Relaxed structures from a DFT study of these cases:
- solid In(dmap)2Cl; molecular crystal, 2 formula units per primitive cell, hypothetical packing copied from the Ga analogue
- gaseous In(dmap)2Cl; 2 formula units per primitive cell, hypothetical packing copied from the Ga analogue

They can include metastable forms, forms that only their symmetry keeps from distorting, and reference structures, such as a clean host or a free molecule. Many lattices were held, and may come from another functional.

The crystal (InC10H24N2O2Cl), relaxed in rev-vdW-DF2 with the lattice free:
{"group": "P-1", "cell": {"a": 7.87, "b": 8.078, "c": 12.207, "alpha": 99.58, "beta": 94.31, "gamma": 101.51}, "sites": [["C", "2i", 0.1185, 0.2703, 0.1867], ["C", "2i", 0.1705, 0.5039, 0.3492], ["C", "2i", 0.1749, 0.1747, 0.6859], ["C", "2i", 0.1826, 0.3235, 0.8768], ["C", "2i", 0.2514, 0.7868, 0.4817], ["C", "2i", 0.2593, 0.2331, 0.3624], ["C", "2i", 0.3093, 0.6199, 0.4407], ["C", "2i", 0.3117, 0.8439, 0.0684], ["C", "2i", 0.404, 0.1588, 0.8273], ["C", "2i", 0.4473, 0.7357, 0.0838], ["Cl", "2i", 0.3353, 0.7073, 0.7631], ["H", "2i", 0.0125, 0.7864, 0.793], ["H", "2i", 0.0485, 0.4563, 0.3849], ["H", "2i", 0.0855, 0.0591, 0.7022], ["H", "2i", 0.0963, 0.2104, 0.8987], ["H", "2i", 0.0966, 0.261, 0.657], ["H", "2i", 0.1013, 0.4055, 0.8455], ["H", "2i", 0.1075, 0.3645, 0.1325], ["H", "2i", 0.1251, 0.7624, 0.5166], ["H", "2i", 0.1322, 0.1755, 0.3884], ["H", "2i", 0.1403, 0.5797, 0.2856], ["H", "2i", 0.1755, 0.168, 0.1423], ["H", "2i", 0.2096, 0.775, 0.0004], ["H", "2i", 0.2394, 0.8567, 0.4121], ["H", "2i", 0.2508, 0.867, 0.1466], ["H", "2i", 0.2563, 0.1371, 0.6209], ["H", "2i", 0.2665, 0.3984, 0.9522], ["H", "2i", 0.3132, 0.1305, 0.3157], ["H", "2i", 0.3192, 0.5519, 0.5124], ["H", "2i", 0.3272, 0.0509, 0.86], ["H", "2i", 0.3493, 0.8689, 0.5479], ["H", "2i", 0.3501, 0.2953, 0.4377], ["H", "2i", 0.3714, 0.9692, 0.048], ["H", "2i", 0.4607, 0.1039, 0.7532], ["H", "2i", 0.4976, 0.2924, 0.9969], ["In", "2i", 0.4977, 0.5136, 0.2486], ["N", "2i", 0.2348, 0.3571, 0.2895], ["N", "2i", 0.288, 0.266, 0.7887], ["O", "2i", 0.3658, 0.5791, 0.1135], ["O", "2i", 0.4751, 0.6595, 0.4019]]}

A free molecule (10 C, 1 Cl, 24 H, 1 In, 2 N and 2 O atoms), relaxed in rev-vdW-DF2:
40
pbc="F F F"
H -0.065 1.809 -3.765
H 1.605 1.235 -4.039
H 1.191 2.133 -2.542
H 1.934 1.285 3.473
H 0.671 2.53 3.683
H 1.53 2.369 2.116
H 0.12 -0.632 -3.339
H -0.334 0.277 3.373
H 3.429 -2.215 -0.664
H 2.217 -2.835 0.506
H 2.663 -1.109 0.547
H 1.971 -3.138 -2.481
H 0.248 -2.635 -2.543
H 0.805 -3.683 -1.22
H -3.499 2.099 0.675
H -3.575 0.589 -0.294
H -2.269 1.762 -0.608
H -2.222 -0.632 2.851
H -3.515 -0.801 1.644
H -3.477 0.646 2.717
H 2.491 -0.748 -2.637
H 2.132 0.284 -1.21
H -1.606 2.213 2.498
H -0.648 2.171 0.978
Cl -1.742 -2.882 0.272
O -0.568 0.331 -1.635
O 0.693 -0.124 1.615
C 0.827 1.395 -3.274
C 1.112 1.813 2.971
C 0.464 0.093 -2.565
C 0.077 0.803 2.48
C 2.501 -1.972 -0.112
C 1.091 -2.85 -1.875
C -2.896 1.317 0.174
C -2.862 -0.08 2.151
C 1.719 -0.486 -1.884
C -1.076 1.55 1.784
N 1.403 -1.668 -1.05
N -2.037 0.619 1.149
In -0.505 -0.835 0.079

A free molecule (10 C, 1 Cl, 24 H, 1 In, 2 N and 2 O atoms), relaxed in rev-vdW-DF2:
40
pbc="F F F"
H 1.481 3.543 1.667
H 2.736 3.584 0.396
H 2.49 2.102 1.377
H 1.566 -3.876 0.217
H 0.978 -3.99 1.9
H 1.973 -2.59 1.383
H 0.468 3.317 -0.589
H -0.839 -3.277 0.359
H 2.142 0.285 -3.525
H 0.581 -0.6 -3.533
H 1.731 -0.877 -2.2
H -0.463 2.705 -2.437
H -0.701 1.41 -3.631
H 0.805 2.399 -3.672
H -1.061 0.804 2.615
H -2.239 -0.275 3.465
H -2.787 0.841 2.17
H -3.746 -0.924 0.882
H -3.283 -2.128 2.141
H -2.787 -2.35 0.429
H 2.354 2.244 -1.781
H 2.231 0.808 -0.708
H -0.908 -2.402 2.675
H 0.215 -1.075 2.22
Cl -2.857 0.312 -1.766
O -0.024 1.669 0.571
O 0.235 -1.692 -0.441
C 1.981 2.949 0.889
C 1.187 -3.296 1.069
C 0.946 2.433 -0.107
C -0.065 -2.53 0.652
C 1.333 -0.122 -2.889
C 0.048 1.926 -3.017
C -1.964 0.191 2.499
C -2.957 -1.608 1.219
C 1.654 1.61 -1.199
C -0.597 -1.726 1.852
N 0.69 0.955 -2.113
N -1.724 -0.841 1.473
In -0.825 0.09 -0.51
